Relaxed point defects in Zn3Sn2O7 (Cmc21)

Each is one defect in a periodic cell, named by the atoms that it adds and removes. Nearby atoms may have rearranged, and its site needn't be the most stable one. Unless it was free, the lattice is the bulk crystal's, which may come from another functional.

Sn in place of one O atom (O55Sn17Zn24, charge -2), loosely relaxed in r2SCAN:
96
Lattice="0 -10.6542 0 9.3925 2.6635 -5.3122 9.3925 -2.6635 5.3122" pbc="T T T"
Zn 9.391 -6.635 -5.271
O 9.394 2.064 -5.009
O 9.394 -3.246 -4.657
O 7.945 -5.683 -4.304
O 10.844 -5.685 -4.313
O 8.053 -0.36 -4.163
O 10.734 -0.361 -4.169
O 6.515 -8.36 -3.616
O 12.275 -8.354 -3.626
O 6.71 -3.023 -3.535
O 12.078 -3.024 -3.54
O 5.41 -5.889 -3.029
O 13.38 -5.886 -3.032
O 5.494 -0.645 -2.994
O 13.294 -0.646 -2.998
Zn 9.395 0.651 -2.913
Zn 9.393 -4.029 -2.673
Sn 7.215 -6.612 -2.527
Sn 11.577 -6.607 -2.533
Sn 7.345 -1.423 -2.478
Sn 11.443 -1.425 -2.482
Zn 5.535 -9.412 -2.233
Zn 13.24 -9.412 -2.234
Zn 5.563 -4.038 -2.209
Zn 13.222 -4.037 -2.209
Sn 9.385 -7.794 -2.007
O 9.396 -2.029 -2.02
O 7.834 -4.703 -1.683
O 10.955 -4.702 -1.687
O 7.909 0.26 -1.525
O 10.905 0.276 -1.545
O 2.563 -10.21 -0.852
O 16.228 -10.208 -0.842
O 6.475 -7.685 -0.836
O 12.314 -7.684 -0.841
O 6.669 -2.306 -0.793
O 12.122 -2.308 -0.799
O 2.491 -4.821 -0.743
O 16.301 -4.819 -0.738
O 3.809 -7.281 -0.377
O 14.98 -7.279 -0.375
O 3.839 -2.023 -0.38
O 14.949 -2.022 -0.378
O 5.496 -10.028 -0.28
O 13.293 -10.026 -0.277
O 5.51 -4.687 -0.274
O 13.278 -4.686 -0.274
Zn 9.387 -1.323 -0.05
Sn 7.414 -9.306 0.144
Sn 11.372 -9.304 0.141
Sn 1.938 -6.607 0.109
Sn 16.85 -6.608 0.112
Sn 1.973 -1.271 0.129
Sn 16.814 -1.272 0.134
Zn 9.393 -6.692 0.212
Sn 7.43 -3.977 0.16
Sn 11.357 -3.976 0.156
Zn 3.825 -9.187 0.306
Zn 14.96 -9.184 0.308
Zn 5.459 -6.562 0.422
Zn 13.326 -6.561 0.419
Zn 3.854 -3.878 0.373
Zn 14.934 -3.878 0.376
Zn 5.471 -1.219 0.403
Zn 13.314 -1.218 0.399
O 9.393 -3.321 0.64
O 9.393 -8.76 0.817
O 7.947 -11.139 1.007
O 10.837 -11.141 0.996
O 7.935 -5.761 1.065
O 10.854 -5.762 1.061
O 6.842 -8.399 1.882
O 11.946 -8.396 1.877
O 6.871 -3.11 1.888
O 11.918 -3.107 1.882
O 5.556 -11.358 2.349
O 13.227 -11.355 2.345
O 5.521 -6 2.353
O 13.267 -5.999 2.351
Zn 9.392 -9.283 2.681
Zn 9.392 -3.917 2.7
Sn 7.466 -11.976 2.776
Sn 11.317 -11.976 2.769
Sn 7.422 -6.649 2.817
Sn 11.365 -6.649 2.815
Zn 5.576 -9.475 2.985
Zn 13.208 -9.473 2.984
Zn 5.566 -4.096 3.006
Zn 13.218 -4.095 3.005
O 9.393 -1.967 3.225
O 9.394 -7.302 3.3
O 7.995 -10.185 3.677
O 10.797 -10.182 3.669
O 8.005 -4.899 3.726
O 10.786 -4.896 3.719
Zn 9.392 -6.633 5.266

Sn in place of one O atom (O55Sn17Zn24, charge +5, atomic moments summing to 0.9 μB), loosely relaxed in r2SCAN:
96
Lattice="0 -10.6542 0 9.3925 2.6635 -5.3122 9.3925 -2.6635 5.3122" pbc="T T T"
O 9.442 2.014 -4.679
O 9.441 -3.273 -4.647
O 8.237 -5.67 -4.072
O 8.113 -0.302 -3.995
O 12.082 -2.964 -3.65
O 6.922 -8.503 -3.259
O 7.016 -3.219 -3.158
O 13.223 -0.627 -3.014
O 5.533 -0.733 -2.938
O 5.545 -6.074 -2.777
Zn 9.198 1.243 -2.733
Sn 11.175 -6.72 -2.592
Zn 9.283 -3.948 -2.573
Sn 11.273 -1.261 -2.617
Sn 7.534 -6.698 -2.499
Zn 5.417 -4.068 -2.355
Sn 7.419 -1.357 -2.398
Zn 5.447 -9.485 -2.316
Zn 13.148 -9.37 -2.344
Zn 14.811 -1.409 -2.246
O 9.405 -7.46 -2.036
Zn 15.311 -7.097 -1.957
Zn 12.866 -3.653 -2.002
O 9.424 -2.015 -2.021
O 10.894 0.618 -1.894
O 10.957 -4.812 -1.826
O 8.136 0.276 -1.365
O 8.191 -5.076 -1.322
O 12.181 -7.629 -1.116
O 2.787 -5.146 -1.077
O 2.556 0.194 -1.143
O 11.969 -2.294 -0.969
O 16.336 -10.128 -0.574
O 7.021 -7.496 -0.646
Zn 5.443 -6.373 -0.623
O 16.303 -4.857 -0.584
O 6.998 -2.113 -0.526
O 13.224 -4.678 -0.357
O 5.535 -4.508 -0.356
O 3.849 -2.02 -0.366
O 13.222 -10.006 -0.343
O 5.51 -9.904 -0.273
O 14.901 -1.952 -0.297
O 3.965 -7.471 -0.055
O 14.947 -7.3 -0.059
Zn 18.741 -9.404 -0.011
Sn 11.28 -9.283 -0.03
Zn 9.157 -6.642 0.031
Zn 18.62 -3.976 0.01
Sn 1.9 -1.393 0.03
Zn 9.22 -1.312 -0.014
Zn 3.562 -9.547 0.134
Sn 1.895 -6.628 0.074
Sn 11.23 -4.034 0.143
Sn 7.465 -9.336 0.181
Sn 7.426 -3.98 0.242
Sn 16.792 -1.313 0.244
Zn 13.092 -6.574 0.33
Sn 16.891 -6.633 0.333
Zn 3.735 -3.913 0.331
Zn 13.117 -1.233 0.348
Zn 14.824 -9.231 0.421
Zn 14.836 -3.844 0.399
Zn 5.454 -1.201 0.37
O 9.381 -8.598 0.628
O 9.387 -3.271 0.673
O 10.829 -5.891 0.832
O 1.506 -3.242 0.799
O 10.842 -0.468 0.827
O 1.628 -8.533 0.857
O 8.134 -10.91 1.347
O 8.073 -5.622 1.347
O 12.012 -8.245 1.543
O 2.773 -10.842 1.556
O 12.099 -2.958 1.599
Sn 4.773 -7.849 1.79
O 6.735 -8.414 1.969
O 6.931 -3.231 2.094
O 13.205 -5.941 2.261
O 5.56 -11.39 2.359
O 13.22 -11.268 2.36
O 5.483 -6.083 2.515
Zn 9.308 -9.4 2.614
Sn 11.27 -1.357 2.625
Sn 11.285 -6.684 2.705
Zn 9.237 -4.021 2.662
Zn 12.937 -9.387 2.779
Sn 7.456 -12.08 2.881
Sn 7.49 -6.626 2.974
Zn 13.102 -4.067 2.982
O 9.404 -7.435 3.296
O 9.398 -2.008 3.316
O 10.849 -4.855 3.486
O 10.899 -10.171 3.554
O 7.891 -10.194 3.843
O 8.156 -5.02 4.012

Sn in place of one O atom (O55Sn17Zn24, charge -1, atomic moments summing to 0.8 μB), loosely relaxed in r2SCAN:
96
Lattice="0 -10.6542 0 9.3925 2.6635 -5.3122 9.3925 -2.6635 5.3122" pbc="T T T"
Zn 9.39 -6.662 -5.26
O 9.394 2.02 -4.839
O 9.394 -3.262 -4.653
O 7.935 -5.712 -4.309
O 10.856 -5.717 -4.321
O 8.049 -0.362 -4.179
O 10.738 -0.364 -4.186
O 6.516 -8.379 -3.614
O 12.276 -8.374 -3.624
O 6.76 -3.037 -3.498
O 12.029 -3.037 -3.505
O 5.506 -0.651 -3.001
O 13.281 -0.651 -3.003
Zn 9.395 0.715 -3.006
Zn 9.392 -4.014 -2.67
Sn 7.172 -6.64 -2.561
Sn 11.614 -6.64 -2.567
Sn 7.366 -1.387 -2.478
Sn 11.42 -1.388 -2.484
Zn 5.527 -9.42 -2.238
Zn 13.253 -9.42 -2.239
Zn 5.564 -4.038 -2.23
Zn 13.22 -4.037 -2.231
O 9.395 -2 -2.008
Sn 9.396 -7.683 -1.936
O 7.875 -4.772 -1.67
O 10.914 -4.771 -1.675
O 7.932 0.39 -1.6
O 10.87 0.397 -1.613
O 2.571 -10.218 -0.855
O 16.222 -10.212 -0.844
O 6.486 -7.672 -0.829
O 12.306 -7.674 -0.838
O 6.729 -2.279 -0.791
O 12.062 -2.283 -0.8
O 2.498 -4.828 -0.73
O 16.294 -4.825 -0.724
O 3.813 -7.273 -0.373
O 14.975 -7.271 -0.371
O 3.862 -2.028 -0.391
O 14.925 -2.026 -0.389
O 5.512 -10.039 -0.295
O 13.276 -10.04 -0.294
O 5.519 -4.672 -0.298
O 13.268 -4.673 -0.3
Zn 9.39 -1.353 -0.034
Sn 11.377 -9.304 0.147
Sn 1.938 -6.617 0.122
Sn 16.849 -6.617 0.127
Sn 7.437 -3.986 0.145
Sn 11.349 -3.986 0.141
Sn 2.003 -1.282 0.114
Sn 16.783 -1.282 0.119
Sn 7.409 -9.305 0.151
Zn 3.846 -9.176 0.275
Zn 14.936 -9.174 0.278
Zn 9.393 -6.736 0.348
Zn 5.466 -6.547 0.414
Zn 13.316 -6.547 0.413
Zn 3.864 -3.879 0.371
Zn 14.921 -3.878 0.373
Zn 5.49 -1.231 0.404
Zn 13.292 -1.233 0.401
O 9.394 -3.327 0.646
O 9.393 -8.781 0.829
O 7.95 -11.142 0.99
O 10.838 -11.144 0.98
O 7.931 -5.754 1.094
O 10.86 -5.756 1.088
O 6.852 -8.397 1.887
O 11.938 -8.391 1.878
O 6.871 -3.109 1.876
O 11.921 -3.104 1.866
O 5.563 -11.358 2.348
O 13.222 -11.356 2.344
O 4.007 -8.554 2.259
O 14.779 -8.556 2.261
O 5.514 -5.993 2.345
O 13.273 -5.991 2.344
Zn 9.392 -9.281 2.7
Zn 9.391 -3.94 2.678
Sn 7.472 -11.982 2.772
Sn 11.314 -11.981 2.767
Sn 7.405 -6.648 2.838
Sn 11.382 -6.647 2.836
Zn 5.591 -9.475 2.989
Zn 13.19 -9.474 2.987
Zn 5.562 -4.089 2.994
Zn 13.221 -4.088 2.993
O 9.394 -7.297 3.3
O 9.394 -1.992 3.28
O 7.99 -10.191 3.681
O 10.805 -10.186 3.67
O 8.008 -4.891 3.733
O 10.785 -4.886 3.724
Zn 9.39 -6.649 5.265

Sn in place of one Zn atom (O56Sn17Zn23, charge +2), loosely relaxed in r2SCAN:
96
Lattice="0 -10.6542 0 9.3925 2.6635 -5.3122 9.3925 -2.6635 5.3122" pbc="T T T"
O 9.406 -3.269 -4.678
O 9.44 2.053 -4.699
O 10.868 -0.549 -4.471
O 8.192 -5.643 -4.016
O 8.133 -0.274 -3.994
O 12.117 -8.225 -3.738
O 12.045 -3.005 -3.645
O 6.947 -8.502 -3.265
O 6.971 -3.215 -3.221
O 5.541 -6.052 -2.965
O 13.265 -5.991 -2.988
O 5.536 -0.734 -2.973
O 13.236 -0.638 -3.047
Zn 9.208 1.275 -2.685
Zn 9.222 -3.983 -2.648
Sn 11.311 -1.34 -2.607
Sn 11.24 -6.656 -2.503
Sn 7.43 -6.68 -2.428
Sn 7.424 -1.363 -2.43
Zn 5.47 1.164 -2.37
Zn 13.133 -9.416 -2.33
Zn 5.445 -4.157 -2.287
Zn 13.126 -4.041 -2.318
O 9.393 -7.407 -2.015
O 9.404 -2.023 -2.019
O 10.88 0.555 -1.852
O 10.854 -4.791 -1.804
O 8.029 0.323 -1.365
O 8.125 -5.05 -1.341
O 12.084 -7.674 -1.002
O 2.707 -5.014 -1.019
O 12.048 -2.32 -0.988
O 2.618 0.341 -1.013
O 16.338 -10.118 -0.581
O 6.897 -7.499 -0.607
O 16.348 -4.81 -0.565
O 6.936 -2.16 -0.595
O 13.233 -10.01 -0.368
O 13.241 -4.677 -0.386
O 3.846 -1.99 -0.379
O 5.442 -9.939 -0.276
O 3.862 -7.388 -0.325
O 14.941 -7.278 -0.275
O 5.54 -4.615 -0.305
O 14.941 -1.942 -0.312
Sn 11.294 -9.315 0.029
Zn 18.682 -9.319 -0.032
Sn 1.884 -6.574 0.037
Zn 9.229 -6.637 0.01
Zn 18.611 -3.963 -0.027
Sn 1.89 -1.389 0.031
Zn 9.222 -1.337 -0.02
Sn 11.31 -3.977 0.053
Sn 7.427 -9.292 0.249
Sn 16.839 -6.654 0.247
Sn 7.432 -3.981 0.242
Sn 16.831 -1.3 0.216
Zn 13.142 -6.556 0.315
Zn 3.753 -3.898 0.304
Zn 14.834 -3.837 0.345
Zn 13.148 -1.235 0.299
Sn 3.623 -9.274 0.39
Zn 14.822 -9.18 0.368
Zn 5.489 -6.484 0.388
Zn 5.48 -1.264 0.4
O 9.393 -8.608 0.627
O 9.405 -3.289 0.634
O 10.869 -5.846 0.837
O 10.825 -0.501 0.834
O 1.604 -8.525 0.856
O 8.072 -10.974 1.272
O 8.093 -5.642 1.306
O 12.008 -8.355 1.663
O 12.045 -3.008 1.677
O 6.877 -8.488 2.048
O 6.924 -3.177 2.07
O 13.233 -11.309 2.298
O 13.248 -6.004 2.27
O 5.521 -11.365 2.351
O 5.53 -6.043 2.364
Zn 9.293 -9.332 2.637
Zn 9.263 -4.018 2.632
Sn 11.283 -1.341 2.64
Sn 11.31 -6.686 2.683
Sn 7.427 -12.005 2.895
Zn 13.122 -9.414 2.938
Sn 7.424 -6.685 2.906
Zn 13.138 -4.129 2.942
Zn 5.429 -4.142 3.016
Zn 5.505 -9.489 3.092
O 9.414 -7.383 3.282
O 9.411 -2.036 3.28
O 10.879 -4.827 3.492
O 10.872 -10.17 3.551
O 8.095 -10.315 3.916
O 8.141 -5.031 3.959
